Relaxed structures: amorphous Ba39Si38La23 oxide

A learned potential made each cell by melting and quenching, and DFT then relaxed it at 0 K.

A cell of the glass, with its volume free (Ba16La10O61Si15), relaxed in r2SCAN+rVV10:
102
Lattice="11.9686 0 0 0 11.9686 0 0 0 11.9686" pbc="T T T"
O 3.031 9.03 0.229
La 5.084 10.598 0.187
O 3.589 4.294 0.716
O 6.242 4.338 0.737
O 9.402 0.852 0.766
Ba 1.936 2.142 1.124
Si 11.188 7.446 1.054
O 9.721 8.145 1.118
O 11.37 5.846 1.249
Ba 7.131 6.886 1.31
Ba 2.65 6.75 1.516
La 7.237 1.263 1.749
Si 4.925 4.249 1.659
O 0.873 11.863 1.724
La 9.797 4.143 1.844
O 0.221 8.203 2.099
O 5.025 2.703 2.344
O 5.211 10.62 2.541
O 11.882 3.021 2.72
O 4.783 5.414 2.778
O 7.881 11.086 2.807
Ba 10.922 0.594 2.977
O 8.732 2.471 3.077
O 1.456 5.191 3.245
Ba 2.526 10.706 3.193
O 8.887 5.961 3.26
Si 6.579 10.23 3.308
O 6.912 8.646 3.37
Ba 9.565 8.984 3.455
O 3.124 1.286 3.561
Si 4.538 2.021 3.753
Si 0.444 4.073 3.833
O 5.806 1.01 4.113
O 3.026 7.766 4.068
O 10.998 4.813 4.324
O 11.935 10.36 4.399
La 0.806 7.694 4.605
Si 9.656 5.781 4.669
La 3.316 5.222 4.829
O 6.301 10.553 4.935
O 4.431 3.054 4.985
O 1.132 3.327 5.11
O 10.273 7.186 5.234
Si 5.724 0.024 5.498
La 5.358 8.178 5.53
Ba 8.38 2.308 5.61
O 8.912 4.912 5.819
O 1.379 6.074 5.995
Si 0.217 10.632 5.986
O 4.184 11.823 5.955
La 2.653 1.84 6.189
O 4.628 6.173 6.34
O 1.199 11.911 6.384
O 6.758 0.628 6.541
O 1.011 9.315 6.555
O 10.774 11.054 6.711
O 7.073 7.755 7.039
Ba 11.476 4.759 7.13
Ba 6.773 5.243 7.215
O 4.399 8.891 7.432
Ba 9.309 8.981 7.441
O 3.502 3.391 7.84
La 2.968 10.48 7.919
O 9.971 2.443 7.992
O 1.005 2.603 8.107
Ba 2.437 6.931 8.083
La 11.552 0.638 8.398
O 7.406 3.01 8.475
O 3.985 0.52 8.907
Si 2.264 3.323 8.874
O 11.69 6.824 8.885
Ba 6.573 0.545 9.126
Si 8.896 3.061 9.055
O 7.656 10.129 9.083
O 9.358 4.654 9.306
La 6.217 8.412 9.271
O 1.56 0.002 9.548
O 1.939 4.77 9.479
O 2.011 8.919 9.697
O 10.809 9.387 9.652
O 7.077 6.009 9.872
Si 10.992 7.826 9.929
O 9.405 7.225 10.03
O 4.37 9.785 10.033
Si 2.916 0.757 10.097
O 2.628 2.398 10.219
Si 8.616 5.794 10.322
Ba 4.825 4.607 10.442
O 8.956 2.234 10.474
O 3.971 7.163 10.45
O 10.777 0.338 10.56
Si 3.31 8.65 10.628
Ba 11.821 4.89 10.862
O 11.722 7.64 11.428
Ba 8.778 10.246 11.4
Si 10.124 1.525 11.452
O 3.266 0.276 11.59
Ba 0.7 10.426 11.567
O 6.596 8.896 11.692
O 6.694 0.196 11.808
O 8.918 5.298 11.813
O 11.135 2.694 11.93

A cell of the glass, with its volume free (Ba15La8O57Si15), relaxed in r2SCAN+rVV10:
95
Lattice="11.5909 0 0 0 11.5909 0 0 0 11.5909" pbc="T T T"
Ba 0.126 6.627 0.011
O 10.138 1.694 0.074
O 1.175 0.068 0.186
Ba 7.002 9.223 0.175
Si 5.719 4.522 0.423
Ba 4.587 1.086 0.452
O 5.49 6.156 0.547
O 2.837 6.602 0.736
O 0.337 4.163 0.89
O 0.51 9.178 0.856
O 7.111 4.12 1.149
O 4.49 3.753 1.176
Si 4.283 6.846 1.44
O 4.743 8.415 1.435
O 2.077 2.076 1.505
Si 1.661 0.534 1.679
La 2.243 4.426 2.193
O 2.876 11.213 2.209
O 7.954 10.545 2.357
Ba 10.153 2.627 2.547
O 5.765 0.498 2.63
O 0.337 0.417 2.669
O 0.571 6.508 2.845
Ba 2.207 8.607 2.779
Ba 10.168 9.316 2.784
O 4.141 6.295 2.981
Si 7.246 0.112 3.276
Ba 6.227 3.645 3.464
O 8.028 1.508 3.585
Ba 6.168 8.167 3.768
O 0.487 4.163 4.02
O 9.852 5.547 3.969
Si 11.504 5.717 4.106
Si 0.68 0.003 4.251
O 8.689 7.943 4.306
La 4.196 11.519 4.283
O 7.184 5.773 4.389
O 0.64 10.015 4.369
O 1.991 0.803 4.744
O 3.198 3.694 4.743
Si 8.637 6.376 4.743
O 6.825 11.011 4.738
O 3.897 9.167 4.824
O 10.992 0.775 4.998
O 5.154 1.924 5.271
O 0.291 6.443 5.512
Ba 3.204 6.264 5.826
Si 4.126 3.024 5.905
La 1.059 2.812 5.975
O 8.812 6.336 6.371
Si 4.403 9.201 6.416
Si 10.662 0.219 6.542
O 5.532 8.015 6.498
La 6.867 0.953 6.627
O 10.431 3.608 6.625
O 10.147 10.32 6.597
O 4.902 10.752 6.64
O 4.964 4.165 6.676
O 9.392 1.176 7.021
O 3.176 2.278 7.009
Ba 8.056 8.965 6.99
O 0.392 0.562 7.405
O 1.483 4.715 7.427
O 3.163 8.871 7.413
Si 9.534 2.73 7.63
La 10.732 5.839 7.571
O 7.982 3.135 7.812
Ba 6.724 5.628 7.8
Ba 0.494 9.171 7.916
Ba 3.043 11.546 8.418
O 3.571 5.881 8.545
O 7.491 11.118 8.481
O 9.892 7.973 8.644
O 5.553 1.261 8.753
Si 2.001 5.502 8.78
O 1.017 6.772 8.99
O 10.315 2.565 9.053
La 4.071 3.377 9.084
O 7.351 7.71 9.427
Si 6.332 0.039 9.533
O 9.223 5.724 9.597
Si 8.907 7.346 9.818
Ba 3.972 8.089 9.922
La 9.525 0.359 10.006
O 1.923 4.47 10.017
O 2.884 1.835 10.132
O 5.262 10.521 10.057
O 2.002 9.669 10.203
O 11.098 10.378 10.22
O 5.831 4.17 10.422
Ba 8.411 3.549 10.665
O 7.203 0.543 10.832
La 0.744 2.582 10.888
Si 0.801 10.139 11.179
O 9.219 7.837 11.338

A cell of the glass, with its volume free (Ba16La10O61Si15), relaxed in r2SCAN+rVV10:
102
Lattice="12.027 0 0 0 12.027 0 0 0 12.027" pbc="T T T"
Si 8.594 5.193 0.196
O 6.104 10.976 0.225
Si 1.682 1.441 0.288
La 10.345 2.435 0.588
O 11.274 8.978 0.706
O 8.634 6.694 0.85
O 1.74 11.898 0.77
Si 7.211 10.001 0.881
La 5.97 6.639 0.967
O 7.826 4.218 1.243
O 8.209 1.538 1.362
O 1.591 2.663 1.352
Ba 4.03 10.808 1.546
O 8.272 10.819 1.845
O 10.411 0.286 1.929
O 6.672 8.84 1.893
O 4.98 1.384 2.024
Ba 1.258 7.806 1.956
O 3.852 7.668 2.126
Si 8.785 0.286 2.207
O 11.841 5.831 2.575
Ba 9.789 8.552 2.594
O 10.319 3.606 2.666
O 5.384 5.81 3.225
Si 10.635 5.071 3.312
La 8.027 3.11 3.471
Si 4.143 6.896 3.506
Si 4.753 1.425 3.604
Ba 1.426 3.768 3.559
O 8.428 0.683 3.74
O 9.372 5.984 3.709
O 3.474 2.347 4.134
O 2.952 5.937 4.091
O 4.455 11.935 4.167
O 0.17 8.723 4.296
O 5.958 2.203 4.446
Ba 7.181 7.36 4.444
Ba 10.758 0.317 4.641
O 4.688 7.875 4.698
O 11.289 4.617 4.829
O 9.173 9.004 5.01
La 4.701 4.224 5.064
O 9.502 2.7 5.415
O 7.136 4.533 5.357
O 2.561 9.487 5.366
Si 0.949 9.404 5.564
La 4.738 10.201 5.675
O 0.072 2.315 5.867
Si 10.873 3.406 5.937
Ba 10.801 6.956 5.938
O 0.44 10.925 5.894
Ba 2.358 0.749 5.986
O 6.904 9.575 6.282
Si 8.507 9.771 6.259
O 9.034 11.267 6.482
Ba 3.099 7.021 6.635
O 3.029 4.269 6.684
Ba 7.54 1.333 6.786
Si 7.057 5.216 6.813
O 5.578 5.868 6.914
O 8.178 6.469 6.873
O 0.679 8.425 6.902
O 10.756 4.205 7.343
O 4.246 11.406 7.516
O 9.098 8.859 7.574
O 7.305 4.243 8.075
Ba 11.093 10.698 8.12
O 2.624 2.082 8.158
Si 2.861 3.717 8.228
Si 8.553 7.434 8.189
O 9.541 1.746 8.429
Ba 0.147 2.147 8.925
O 9.843 6.719 8.883
O 1.575 4.42 9
O 4.157 4.062 9.147
O 3.546 7.553 9.102
O 7.323 7.658 9.157
La 9.3 4.21 9.252
Ba 0.786 7.201 9.309
O 7.418 0.458 9.415
O 1.026 11.729 9.411
La 5.607 5.806 9.62
La 3.164 11.995 9.557
Ba 6.356 10.06 9.722
Si 8.893 1.032 9.777
O 11.356 9.143 10.034
O 9.975 12.016 10.403
Si 3.585 8.219 10.624
O 3.581 9.86 10.619
O 8.789 2.363 10.765
O 7.705 5.32 10.836
La 9.746 7.975 11.118
O 5.084 7.781 11.156
O 2.93 1.713 11.275
O 2.318 7.541 11.415
O 0.215 1.565 11.515
Ba 2.678 4.402 11.484
O 10.077 4.734 11.648
La 11.795 10.979 11.587
O 8.079 9.378 11.674
O 5.035 4.948 11.78
Ba 6.194 2.301 11.934

A cell of the glass, with its volume free (Ba15La8O57Si15), relaxed in r2SCAN+rVV10:
95
Lattice="11.7115 0 0 0 11.7115 0 0 0 11.7115" pbc="T T T"
La 9.106 3.823 0.203
Ba 9.508 7.762 0.233
Ba 2.054 7.743 0.275
O 1.604 4.746 0.4
O 6.06 10.638 0.627
O 2.039 0.255 0.657
O 9.346 1.624 0.706
Si 0.074 5.206 0.784
O 7.703 5.763 0.992
O 3.45 9.861 1.098
Ba 11.045 11.417 1.223
O 3.737 2.281 1.56
O 0.127 6.595 1.634
Ba 5.621 7.95 1.641
La 7.336 0.92 1.662
O 11.07 4.021 1.657
Si 2.449 10.902 1.836
O 7.66 3.433 2.219
O 9.919 9.164 2.287
Si 7.233 5.029 2.366
O 3.198 7.277 2.623
O 1.179 10.261 2.589
O 5.664 5.182 2.745
Ba 3.041 4.6 2.756
Si 4.021 1.507 2.947
O 3.213 0.049 3.047
O 5.575 1.053 3.231
O 7.326 8.958 3.28
Si 8.84 9.492 3.425
O 10.729 1.248 3.528
O 8.716 11.171 3.454
O 8.13 5.559 3.658
Ba 0.23 8.199 3.688
Ba 10.066 3.815 3.944
O 3.592 2.392 4.24
Si 3.548 7.441 4.213
Si 9.499 0.613 4.371
O 5.105 7.868 4.392
O 8.404 1.793 4.642
Ba 6.147 3.231 4.712
O 2.723 8.796 4.748
Ba 5.196 10.465 4.736
O 9.413 8.851 4.81
Ba 1.094 0.609 4.957
O 2.958 6.136 4.958
La 7.35 7.177 5.215
O 10.064 11.694 5.738
O 0.62 9.49 6.162
Si 2.235 9.465 6.187
O 2.938 10.921 6.243
O 1.618 2.788 6.388
O 7.742 4.525 6.567
O 5.697 6.227 6.754
La 9.891 9.579 7.033
O 6.29 10.28 7.093
Ba 8.998 2.119 7.17
O 10.999 3.852 7.213
O 8.423 7.696 7.164
O 2.897 8.441 7.299
Ba 3.08 5.398 7.366
Ba 3.641 1.442 7.549
O 5.314 3.725 7.47
Si 6.43 4.953 7.453
Si 0.595 2.974 7.63
O 0.003 1.385 7.942
O 6.384 1.089 8.162
Si 6.905 11.257 8.206
O 8.543 11.282 8.181
Ba 9.602 5.696 8.538
Ba 6.128 7.993 8.738
O 1.455 3.44 8.93
Si 2.954 8.496 8.943
O 6.849 5.286 8.997
O 10.512 8.308 9.119
O 11.418 10.741 9.065
Si 0.503 0.479 9.246
O 2.086 0.374 9.379
O 3.472 7.057 9.44
O 1.416 8.704 9.42
O 3.911 9.651 9.519
O 8.682 3.016 9.711
La 6.134 2.969 9.808
Si 11.638 9.242 9.789
O 6.572 10.673 9.756
O 4.045 2.051 10.199
La 9.13 0.795 10.276
O 11.572 1.197 10.558
La 4.15 11.426 10.972
O 7.068 8.476 11.137
O 6.865 1.456 11.249
La 2.008 2.516 11.154
O 10.785 5.429 11.192
Si 7.113 10.083 11.235
O 11.606 9.301 11.385
O 8.592 10.627 11.601

A cell of the glass, with its volume free (Ba15La10O60Si15), relaxed in r2SCAN+rVV10:
100
Lattice="11.9723 0 0 0 11.9723 0 0 0 11.9723" pbc="T T T"
O 10.528 6.604 0.308
La 9.803 8.985 0.479
La 1.762 3.462 0.731
Si 0.012 6.145 0.869
O 5.673 6.535 0.931
O 0.99 7.489 0.872
Ba 7.195 1.895 0.987
Ba 8.135 5.677 1.03
O 10.524 11.071 1.232
O 3.509 4.944 1.301
Si 4.075 6.459 1.295
O 5.712 9.88 1.421
O 1.608 0.582 1.486
O 11.622 2.32 1.511
O 5.139 0.433 1.798
Ba 1.08 10.111 2.166
O 0.137 5.42 2.287
O 7.594 11.62 2.276
Si 6.027 11.165 2.403
Si 0.677 1.473 2.491
O 8.768 7.706 2.477
O 3.771 7.263 2.663
O 1.658 2.64 3.14
O 8.048 3.781 3.073
Ba 6.266 8.055 3.346
O 10.868 9.161 3.366
La 9.653 11.538 3.439
Ba 10.633 3.754 3.552
O 11.785 0.748 3.661
Ba 3.87 1.149 3.839
Si 9.489 8.342 3.78
Ba 2.166 5.567 3.933
O 5.601 10.706 3.923
O 2.213 11.176 4.2
O 8.511 9.538 4.344
O 6.07 2.446 4.35
Si 7.616 2.903 4.407
O 8.804 1.741 4.587
O 9.88 7.263 4.918
Ba 3.298 9.22 5.268
O 1.44 7.429 5.491
La 0.982 0.25 5.837
O 6.702 7.582 5.841
La 11.646 8.736 5.833
O 7.787 3.708 5.868
O 10.699 11.194 5.872
O 10.802 4.147 6.114
O 1.641 4.34 6.111
O 4.231 6.642 6.329
Ba 7.065 10.376 6.309
O 3.547 1.166 6.565
Ba 5.118 3.774 6.562
O 1.275 10.19 6.674
Si 0.264 3.889 6.838
Ba 8.738 6.012 6.813
Si 5.669 7.049 6.967
La 9.345 2.334 7.083
O 0.295 2.29 7.196
O 8.732 0.108 7.343
O 4.435 10.608 7.306
Si 10.112 11.236 7.418
Si 4.143 0.226 7.743
La 2.083 6.514 7.722
O 9.668 9.632 7.723
O 6.255 5.796 7.816
O 5.641 8.375 8.021
O 5.71 0.642 8.112
O 11.549 7.861 8.115
O 0.345 4.697 8.283
O 3.077 8.595 8.304
Si 4.436 9.391 8.482
O 11.169 11.832 8.459
O 3.209 4.849 8.722
La 2.347 2.744 8.781
Si 10.222 8.545 8.865
O 3.091 0.286 8.963
O 7.51 2.374 8.978
O 4.897 2.862 9.085
O 9.501 3.981 9.107
O 9.282 7.261 9.101
Ba 1.139 10.097 9.218
Si 6.016 1.712 9.346
La 11.094 5.819 9.855
O 4.773 10.008 9.91
Si 8.449 3.225 10.115
Ba 5.206 5.212 10.148
O 1.328 7.356 10.199
O 10.65 9.311 10.223
O 5.946 1.122 10.824
O 1.847 2.182 10.876
O 7.463 4.178 10.978
O 9.152 2.177 11.118
Ba 11.204 0.768 11.317
La 5.808 8.66 11.544
Si 1.973 7.924 11.554
Ba 3.656 11.944 11.589
O 0.496 5.087 11.681
O 7.872 8.182 11.721
O 2.136 9.532 11.685
O 3.47 7.236 11.883

A cell of the glass, with its volume free (Ba15La8O57Si15), relaxed in r2SCAN+rVV10:
95
Lattice="11.6561 0 0 0 11.6561 0 0 0 11.6561" pbc="T T T"
La 11.401 7.169 0.048
O 5.498 9.153 0.02
O 9.597 1.515 0.216
Ba 3.91 7.062 0.191
O 4.164 11.468 0.247
La 3.756 2.181 0.281
Si 6.792 4.001 0.48
O 5.771 5.262 0.518
O 6.09 2.535 0.678
La 11.329 3.09 0.728
O 0.85 0.769 1.222
O 7.434 10.495 1.474
O 10.223 5.268 1.57
Ba 7.78 6.923 1.578
O 0.533 8.856 1.716
O 7.794 4.17 1.808
O 3.197 8.964 1.887
O 1.856 6.643 2.033
Ba 7.819 1.366 2.257
La 5.253 10.135 2.287
Ba 10.587 10.718 2.341
O 1.376 2.973 2.364
Si 1.865 8.213 2.446
Si 1.384 1.362 2.648
Si 9.255 4.478 2.626
O 2.977 0.934 2.868
O 9.904 3.021 2.896
O 5.521 0.717 3.299
O 6.323 7.636 3.431
O 4.281 3.102 3.801
O 8.797 5.421 3.843
O 0.461 0.82 3.851
Si 4.183 1.498 3.893
Ba 2.221 4.738 4.043
O 1.779 8.442 4.096
O 8.443 8.944 4.302
O 8.897 11.594 4.292
Ba 6.019 5.173 4.709
Si 6.873 8.509 4.657
O 5.873 9.782 4.765
O 3.786 6.735 4.87
Ba 10.636 6.944 5.112
Si 9.155 10.221 5.164
O 10.693 9.77 5.306
O 3.982 0.831 5.368
Ba 10.172 2.182 5.444
Si 2.577 7.661 5.375
La 6.566 0.21 5.527
O 7.433 2.505 5.465
Ba 1.482 10.987 5.719
O 1.423 6.722 6.072
O 6.933 7.731 6.106
O 1.609 3.339 6.182
O 2.862 8.832 6.486
O 8.253 10.434 6.489
O 10.983 4.696 6.659
Si 6.812 2.802 6.95
O 5.606 3.875 6.899
O 11.047 0.329 7.219
O 9.437 7.464 7.228
Si 0.605 3.943 7.262
O 6.112 1.368 7.487
Si 7.845 7.465 7.523
Ba 3.54 2.204 7.592
Ba 5.114 9.255 7.795
O 7.36 6.005 7.945
O 7.941 3.014 8.082
O 11.619 2.702 8.176
Ba 10.12 9.719 8.285
O 1.715 0.548 8.413
Si 0.203 1.087 8.384
O 1.437 4.74 8.496
La 2.019 7.375 8.458
O 7.52 8.585 8.665
Ba 9.415 4.897 8.86
O 4.142 7.15 8.873
Ba 5.468 5.111 9.196
O 8.669 0.055 9.812
La 6.861 1.657 9.836
O 0.431 8.412 9.827
O 11.244 0.828 9.905
O 3.544 9.72 9.941
O 5.914 11.017 9.905
O 4.653 2.498 9.966
Si 1.291 4.658 10.172
O 11.382 4.788 10.63
O 1.962 6.055 10.604
O 7.604 3.955 10.743
Si 9.933 0.364 10.785
Si 4.731 10.368 10.816
O 1.859 3.337 10.905
La 7.849 9.652 10.976
Ba 1.425 10.62 11.02
O 9.244 7.809 11.447
O 10.289 10.583 11.426
